Relaxed structures: LaAgCdP2

In LaAgCdP2, every P atom was replaced by As or Sb. Each began in the structure of LaAgCdP2, and the atoms and the lattice relaxed within its symmetry.

LaAgCdP2 (P3m1), relaxed in SCAN+rVV10 (VASP):
{"group": "P3m1", "cell": {"a": 4.286, "c": 6.954}, "sites": [["Ag", "1b", "1/3", "2/3", 0.3426], ["Cd", "1c", "2/3", "1/3", 0.6077], ["La", "1a", 0, 0, 0.9999], ["P", "1b", "1/3", "2/3", 0.7443], ["P", "1c", "2/3", "1/3", 0.2287]]}

LaAgCdP2 (P3m1), relaxed in SCAN (GPAW):
{"group": "P3m1", "cell": {"a": 4.295, "c": 6.996}, "sites": [["Ag", "1b", "1/3", "2/3", 0.3424], ["Cd", "1c", "2/3", "1/3", 0.6071], ["La", "1a", 0, 0, 0.0001], ["P", "1b", "1/3", "2/3", 0.7443], ["P", "1c", "2/3", "1/3", 0.2294]]}

LaAgCdP2 (P3m1), relaxed in optB88-vdW (CP2K):
{"group": "P3m1", "cell": {"a": 4.353, "c": 7.054}, "sites": [["Ag", "1b", "1/3", "2/3", 0.3432], ["Cd", "1c", "2/3", "1/3", 0.6064], ["La", "1a", 0, 0, 0.0001], ["P", "1b", "1/3", "2/3", 0.7501], ["P", "1c", "2/3", "1/3", 0.2236]]}

LaAgCdAs2 (P3m1), relaxed in HSE06 (our DFT code):
{"group": "P3m1", "cell": {"a": 4.433, "c": 7.148}, "sites": [["Ag", "1b", "1/3", "2/3", 0.3443], ["As", "1b", "1/3", "2/3", 0.7479], ["As", "1c", "2/3", "1/3", 0.2244], ["Cd", "1c", "2/3", "1/3", 0.6064], ["La", "1a", 0, 0, 0.0003]]}

LaAgCdAs2 (P3m1), relaxed in SCAN+rVV10 (VASP):
{"group": "P3m1", "cell": {"a": 4.395, "c": 7.101}, "sites": [["Ag", "1b", "1/3", "2/3", 0.3474], ["As", "1b", "1/3", "2/3", 0.7459], ["As", "1c", "2/3", "1/3", 0.2255], ["Cd", "1c", "2/3", "1/3", 0.6045], ["La", "1a", 0, 0, 0]]}

LaAgCdAs2 (P3m1), relaxed in SCAN (GPAW):
{"group": "P3m1", "cell": {"a": 4.409, "c": 7.128}, "sites": [["Ag", "1b", "1/3", "2/3", 0.3456], ["As", "1b", "1/3", "2/3", 0.7458], ["As", "1c", "2/3", "1/3", 0.2267], ["Cd", "1c", "2/3", "1/3", 0.605], ["La", "1a", 0, 0, 0.0002]]}

LaAgCdAs2 (P3m1), relaxed in optB88-vdW (CP2K):
{"group": "P3m1", "cell": {"a": 4.487, "c": 7.214}, "sites": [["Ag", "1b", "1/3", "2/3", 0.3444], ["As", "1b", "1/3", "2/3", 0.7517], ["As", "1c", "2/3", "1/3", 0.2211], ["Cd", "1c", "2/3", "1/3", 0.6057], ["La", "1a", 0, 0, 0.0004]]}

LaAgCdSb2 (P3m1), relaxed in HSE06 (our DFT code):
{"group": "P3m1", "cell": {"a": 4.692, "c": 7.529}, "sites": [["Ag", "1b", "1/3", "2/3", 0.3391], ["Cd", "1c", "2/3", "1/3", 0.6101], ["La", "1a", 0, 0, 0.9995], ["Sb", "1b", "1/3", "2/3", 0.7451], ["Sb", "1c", "2/3", "1/3", 0.2295]]}

LaAgCdSb2 (P3m1), relaxed in SCAN+rVV10 (VASP):
{"group": "P3m1", "cell": {"a": 4.645, "c": 7.443}, "sites": [["Ag", "1b", "1/3", "2/3", 0.3348], ["Cd", "1c", "2/3", "1/3", 0.6146], ["La", "1a", 0, 0, 0.9994], ["Sb", "1b", "1/3", "2/3", 0.7411], ["Sb", "1c", "2/3", "1/3", 0.2333]]}

LaAgCdSb2 (P3m1), relaxed in SCAN (GPAW):
{"group": "P3m1", "cell": {"a": 4.653, "c": 7.464}, "sites": [["Ag", "1b", "1/3", "2/3", 0.3303], ["Cd", "1c", "2/3", "1/3", 0.6155], ["La", "1a", 0, 0, 0.0004], ["Sb", "1b", "1/3", "2/3", 0.7417], ["Sb", "1c", "2/3", "1/3", 0.2354]]}

LaAgCdSb2 (P3m1), relaxed in optB88-vdW (CP2K):
{"group": "P3m1", "cell": {"a": 4.756, "c": 7.599}, "sites": [["Ag", "1b", "1/3", "2/3", 0.3401], ["Cd", "1c", "2/3", "1/3", 0.609], ["La", "1a", 0, 0, 0.9998], ["Sb", "1b", "1/3", "2/3", 0.7486], ["Sb", "1c", "2/3", "1/3", 0.2258]]}

LaAgCdAs2 (P3m1), held on the lattice of LaAgCdP2, relaxed in HSE06 (our DFT code):
{"group": "P3m1", "cell": {"a": 4.307, "c": 6.999}, "sites": [["Ag", "1b", "1/3", "2/3", 0.3474], ["As", "1b", "1/3", "2/3", 0.748], ["As", "1c", "2/3", "1/3", 0.2235], ["Cd", "1c", "2/3", "1/3", 0.6062], ["La", "1a", 0, 0, 0.9982]]}

LaAgCdAs2 (P3m1), held on the lattice of LaAgCdP2, relaxed in PBEsol (our DFT code):
{"group": "P3m1", "cell": {"a": 4.253, "c": 6.886}, "sites": [["Ag", "1b", "1/3", "2/3", 0.347], ["As", "1b", "1/3", "2/3", 0.7483], ["As", "1c", "2/3", "1/3", 0.2235], ["Cd", "1c", "2/3", "1/3", 0.6077], ["La", "1a", 0, 0, 0.9969]]}

LaAgCdAs2 (P3m1), held on the lattice of LaAgCdP2, relaxed in r2SCAN (our DFT code):
{"group": "P3m1", "cell": {"a": 4.306, "c": 7.017}, "sites": [["Ag", "1b", "1/3", "2/3", 0.3488], ["As", "1b", "1/3", "2/3", 0.7472], ["As", "1c", "2/3", "1/3", 0.2243], ["Cd", "1c", "2/3", "1/3", 0.6051], ["La", "1a", 0, 0, 0.998]]}

LaAgCdAs2 (P3m1), held on the lattice of LaAgCdP2, relaxed in SCAN+rVV10 (VASP):
{"group": "P3m1", "cell": {"a": 4.286, "c": 6.954}, "sites": [["Ag", "1b", "1/3", "2/3", 0.347], ["As", "1b", "1/3", "2/3", 0.7464], ["As", "1c", "2/3", "1/3", 0.2252], ["Cd", "1c", "2/3", "1/3", 0.6066], ["La", "1a", 0, 0, 0.9981]]}

LaAgCdAs2 (P3m1), held on the lattice of LaAgCdP2, relaxed in SCAN (GPAW):
{"group": "P3m1", "cell": {"a": 4.295, "c": 6.997}, "sites": [["Ag", "1b", "1/3", "2/3", 0.3482], ["As", "1b", "1/3", "2/3", 0.7458], ["As", "1c", "2/3", "1/3", 0.2259], ["Cd", "1c", "2/3", "1/3", 0.6052], ["La", "1a", 0, 0, 0.9982]]}

LaAgCdAs2 (P3m1), held on the lattice of LaAgCdP2, relaxed in optB88-vdW (CP2K):
{"group": "P3m1", "cell": {"a": 4.354, "c": 7.054}, "sites": [["Ag", "1b", "1/3", "2/3", 0.3482], ["As", "1b", "1/3", "2/3", 0.7513], ["As", "1c", "2/3", "1/3", 0.2203], ["Cd", "1c", "2/3", "1/3", 0.6054], ["La", "1a", 0, 0, 0.9981]]}
